Relaxed structures: P-3m1 La2O3(0001) on C2/m As2Te3(100)

6 cells of La2O3(0001) on 2 of As2Te3(100), with [11-20] along [010]; the film is strained by +2.5% and −1.7% in the plane and −0.3% along its normal. The learned potential PET-MAD placed the film on the substrate, for up to three pairs of terminations. DFT then relaxed up to 6 Å on each side of the interface, with the rest of the substrate held and the rest of the film rigid, and the same atoms of each slab alone.

The interface (32 As, 36 La, 54 O and 48 Te atoms), relaxed in r2SCAN+rVV10:
170
Lattice="4.0217 0 0 0 20.045 0 0 0 60.48" pbc="T T F"
Te 2.009 5.13 6.808
Te 2.009 15.152 6.808
As 4.021 6.503 8.007
As 4.021 16.526 8.007
Te 4.013 1.828 8.221
Te 4.013 11.85 8.221
As 2.002 3.485 9.347
As 2.002 13.507 9.347
Te 2.004 8.779 9.655
Te 2.004 18.802 9.655
Te 4.019 5.363 10.372
Te 4.019 15.385 10.372
As 4.012 0.605 10.683
As 4.012 10.628 10.683
Te 2.004 2.265 11.802
Te 2.004 12.288 11.802
As 2.011 7.554 11.978
As 2.011 17.576 11.978
Te 0 8.959 13.185
Te 0 18.982 13.185
Te 0 4.615 14.176
Te 0 14.637 14.176
As 2.011 6.02 15.383
As 2.011 16.042 15.383
Te 2.011 1.298 15.559
Te 2.011 11.32 15.559
As 0 2.949 16.668
As 0 12.971 16.668
Te 0 8.182 16.938
Te 0 18.204 16.938
Te 2.011 4.8 17.726
Te 2.011 14.823 17.726
As 2.011 0.011 17.995
As 2.011 10.034 17.995
Te 0 1.662 19.105
Te 0 11.685 19.105
As 0 6.962 19.28
As 0 16.985 19.28
Te 2.011 8.367 20.487
Te 2.011 18.39 20.487
Te 2.011 4.023 21.479
Te 2.011 14.046 21.479
As 0 5.428 22.686
As 0 15.45 22.686
Te 0 0.706 22.862
Te 0 10.728 22.862
As 2.011 2.357 23.971
As 2.011 12.379 23.971
Te 2.011 7.59 24.241
Te 2.011 17.612 24.241
Te 0 4.208 25.028
Te 0 14.231 25.028
As 0 9.442 25.298
As 0 19.464 25.298
Te 2.011 1.07 26.407
Te 2.011 11.093 26.407
As 2.011 6.37 26.583
As 2.011 16.393 26.583
Te 0 7.775 27.79
Te 0 17.798 27.79
Te 0 3.431 28.782
Te 0 13.454 28.782
As 2.02 4.829 30.003
As 2.001 14.851 30.004
Te 2.011 0.124 30.125
Te 2.011 10.147 30.126
As 0.039 1.761 31.254
As 3.984 11.785 31.252
Te 3.982 7.021 31.448
Te 0.04 17.044 31.441
Te 1.988 3.572 32.319
Te 2.034 13.595 32.319
As 1.982 8.854 32.542
As 2.04 18.875 32.538
Te 0.037 0.453 33.694
Te 3.984 10.48 33.694
As 0.029 15.797 33.749
As 3.992 5.778 33.757
Te 1.917 7.151 34.988
Te 2.106 17.167 34.985
O 2.985 1.041 37.403
O 1.007 4.378 37.405
O 1.086 11.065 37.405
O 3.066 14.399 37.405
O 3.167 7.77 37.633
O 0.904 17.794 37.647
La 0.976 2.118 37.988
La 3.022 5.435 38.044
La 3.097 12.141 37.989
La 1.051 15.456 38.046
La 1.121 8.857 38.141
La 2.949 18.881 38.146
O 0.99 0.065 39.546
O 3.043 3.332 39.52
O 3.083 10.08 39.545
O 1.03 13.356 39.522
O 1.13 6.593 39.587
O 2.94 16.611 39.591
La 3.043 1.169 41.025
La 1.052 4.492 41.024
La 3.064 7.801 41.015
La 1.031 11.19 41.025
La 3.021 14.514 41.024
La 1.009 17.822 41.014
O 1.053 8.894 41.632
O 3.02 18.917 41.629
O 1.03 2.224 41.692
O 3.065 5.556 41.691
O 3.043 12.245 41.691
O 1.008 15.578 41.693
O 3.041 1.16 43.458
O 1.03 4.501 43.458
O 3.041 7.842 43.458
O 1.03 11.182 43.458
O 3.041 14.523 43.458
O 1.03 17.864 43.458
La 1.033 2.226 44.109
La 3.043 5.566 44.109
La 1.033 8.907 44.109
La 3.043 12.248 44.109
La 1.033 15.589 44.109
La 3.043 18.93 44.109
O 1.03 0.032 45.599
O 3.041 3.373 45.599
O 1.03 6.714 45.599
O 3.041 10.055 45.599
O 1.03 13.396 45.599
O 3.041 16.736 45.599
La 3.044 1.176 47.084
La 1.033 4.517 47.084
La 3.044 7.858 47.084
La 1.033 11.199 47.084
La 3.044 14.54 47.084
La 1.033 17.881 47.084
O 1.033 2.242 47.739
O 3.044 5.583 47.739
O 1.033 8.924 47.739
O 3.044 12.265 47.739
O 1.033 15.606 47.739
O 3.044 18.946 47.739
O 3.044 1.188 49.502
O 1.033 4.529 49.502
O 3.044 7.87 49.502
O 1.033 11.21 49.502
O 3.044 14.551 49.502
O 1.033 17.892 49.502
La 1.031 2.254 50.17
La 3.042 5.595 50.17
La 1.031 8.935 50.17
La 3.042 12.276 50.17
La 1.031 15.617 50.17
La 3.042 18.958 50.17
O 1.036 0.088 51.66
O 3.047 3.429 51.66
O 1.036 6.77 51.66
O 3.047 10.111 51.66
O 1.036 13.452 51.66
O 3.047 16.792 51.66
La 3.045 1.316 53.198
La 1.034 4.657 53.198
La 3.045 7.998 53.198
La 1.034 11.338 53.198
La 3.045 14.679 53.198
La 1.034 18.02 53.198
O 1.036 2.385 53.816
O 3.047 5.726 53.816
O 1.036 9.066 53.816
O 3.047 12.407 53.816
O 1.036 15.748 53.816
O 3.047 19.089 53.816

The strained slab of P-3m1 La2O3(0001) alone (36 La and 54 O atoms), relaxed in r2SCAN+rVV10:
90
Lattice="4.0217 0 0 0 20.045 0 0 0 30.24" pbc="T T F"
O 3.044 0.892 6.954
O 1.035 4.233 6.953
O 3.046 7.574 6.953
O 1.035 10.915 6.953
O 3.046 14.256 6.953
O 1.034 17.596 6.953
La 1.034 1.967 7.552
La 3.046 5.308 7.551
La 1.035 8.649 7.551
La 3.046 11.99 7.551
La 1.034 15.331 7.551
La 3.044 18.671 7.551
O 3.044 3.173 9.058
O 1.035 6.514 9.058
O 3.046 9.855 9.058
O 1.034 13.195 9.058
O 3.046 16.536 9.058
O 1.034 19.877 9.058
La 3.045 1.01 10.54
La 1.035 4.35 10.54
La 3.045 7.691 10.54
La 1.034 11.032 10.54
La 3.045 14.373 10.54
La 1.033 17.714 10.54
O 1.033 2.079 11.191
O 3.045 5.42 11.191
O 1.034 8.761 11.191
O 3.045 12.102 11.191
O 1.034 15.442 11.191
O 3.044 18.783 11.191
O 3.043 1.028 12.979
O 1.032 4.369 12.979
O 3.043 7.71 12.979
O 1.032 11.051 12.979
O 3.043 14.391 12.979
O 1.032 17.732 12.979
La 1.035 2.094 13.63
La 3.046 5.435 13.63
La 1.035 8.775 13.63
La 3.046 12.116 13.63
La 1.035 15.457 13.63
La 3.046 18.798 13.63
O 3.043 3.241 15.12
O 1.032 6.582 15.12
O 3.043 9.923 15.12
O 1.032 13.264 15.12
O 3.043 16.605 15.12
O 1.032 19.945 15.12
La 3.046 1.045 16.605
La 1.035 4.385 16.605
La 3.046 7.726 16.605
La 1.035 11.067 16.605
La 3.046 14.408 16.605
La 1.035 17.749 16.605
O 1.035 2.111 17.26
O 3.046 5.451 17.26
O 1.035 8.792 17.26
O 3.046 12.133 17.26
O 1.035 15.474 17.26
O 3.046 18.815 17.26
O 3.046 1.056 19.023
O 1.035 4.397 19.023
O 3.046 7.738 19.023
O 1.035 11.079 19.023
O 3.046 14.419 19.023
O 1.035 17.76 19.023
La 1.033 2.122 19.691
La 3.044 5.463 19.691
La 1.033 8.804 19.691
La 3.044 12.145 19.691
La 1.033 15.485 19.691
La 3.044 18.826 19.691
O 3.049 3.297 21.181
O 1.038 6.638 21.181
O 3.049 9.979 21.181
O 1.038 13.32 21.181
O 3.049 16.661 21.181
O 1.038 20.001 21.181
La 3.047 1.184 22.719
La 1.036 4.525 22.719
La 3.047 7.866 22.719
La 1.036 11.207 22.719
La 3.047 14.548 22.719
La 1.036 17.888 22.719
O 1.038 2.253 23.337
O 3.049 5.594 23.337
O 1.038 8.935 23.337
O 3.049 12.275 23.337
O 1.038 15.616 23.337
O 3.049 18.957 23.337
